Relaxed structures: Fm-3m Ag(100) on Fm-3m SrTe(100)

5 cells of Ag(100) on 2 of SrTe(100), with [031] along [001]; the film is strained by +3.5% and +3.5% in the plane and −4.8% along its normal. The learned potential PET-MAD placed the film on the substrate, for up to three pairs of terminations. DFT then relaxed up to 6 Å on each side of the interface, with the rest of the substrate held and the rest of the film rigid, and the same atoms of each slab alone.

The interface (Ag30Sr12Te12), relaxed in r2SCAN+rVV10:
54
Lattice="4.723 4.723 0 -4.723 4.723 0 0 0 43.2" pbc="T T F"
Te 0.004 0.004 7.062
Te 0.004 4.727 7.062
Sr -2.355 2.364 7.188
Sr -2.355 7.087 7.188
Te -2.358 2.366 10.446
Te 2.365 2.366 10.446
Sr -4.716 4.728 10.403
Sr 0.007 4.728 10.403
Te 0 0 13.753
Sr -2.361 2.361 13.753
Sr 2.361 2.361 13.753
Te 0 4.723 13.753
Sr 0 0 17.093
Te -2.362 2.362 17.093
Te 2.361 2.361 17.093
Sr 0 4.723 17.093
Sr -2.356 2.365 20.422
Te -4.717 4.727 20.415
Te 0.006 4.727 20.405
Sr -2.355 7.088 20.422
Sr -4.71 4.732 23.73
Sr 0.009 4.727 23.716
Te -2.351 2.368 23.76
Te -2.349 7.094 23.759
Ag -0.897 1.978 26.441
Ag 2.808 3.83 26.445
Ag -2.752 5.681 26.438
Ag 0.952 7.538 26.442
Ag 0.029 4.758 26.769
Ag 0.031 0.035 28.302
Ag 0.991 2.795 28.436
Ag -1.933 3.794 28.435
Ag 1.991 5.718 28.437
Ag -0.934 6.719 28.436
Ag 0.029 4.756 30.337
Ag -0.902 1.92 30.36
Ag 2.866 3.824 30.361
Ag -2.806 5.689 30.361
Ag 0.962 7.592 30.361
Ag 0.03 0.033 32.287
Ag 0.975 2.867 32.287
Ag -1.859 3.812 32.287
Ag 1.919 5.701 32.287
Ag -0.914 6.645 32.287
Ag -0.917 1.921 34.238
Ag 2.862 3.811 34.238
Ag 0.028 4.755 34.238
Ag -2.806 5.7 34.238
Ag 0.973 7.589 34.238
Ag 0.027 0.034 36.137
Ag 0.971 2.868 36.137
Ag -1.862 3.812 36.137
Ag 1.916 5.701 36.137
Ag -0.918 6.646 36.137

The strained slab of Fm-3m Ag(100) alone (Ag30), relaxed in r2SCAN+rVV10:
30
Lattice="4.723 4.723 0 -4.723 4.723 0 0 0 23.04" pbc="T T F"
Ag -0.915 1.923 6.704
Ag 2.863 3.813 6.704
Ag 0.029 4.757 6.704
Ag -2.805 5.702 6.704
Ag 0.974 7.591 6.704
Ag 0.03 0.033 8.604
Ag 0.975 2.867 8.604
Ag -1.859 3.811 8.604
Ag 1.92 5.7 8.604
Ag -0.914 6.645 8.604
Ag -0.913 1.921 10.554
Ag 2.865 3.811 10.554
Ag 0.031 4.755 10.554
Ag -2.803 5.7 10.554
Ag 0.976 7.589 10.554
Ag 0.032 0.032 12.486
Ag 0.977 2.866 12.486
Ag -1.857 3.811 12.486
Ag 1.921 5.7 12.486
Ag -0.913 6.644 12.486
Ag -0.915 1.92 14.437
Ag 2.864 3.809 14.437
Ag 0.03 4.754 14.437
Ag -2.804 5.699 14.437
Ag 0.974 7.588 14.437
Ag 0.029 0.033 16.337
Ag 0.973 2.866 16.337
Ag -1.861 3.811 16.337
Ag 1.918 5.7 16.337
Ag -0.916 6.645 16.337
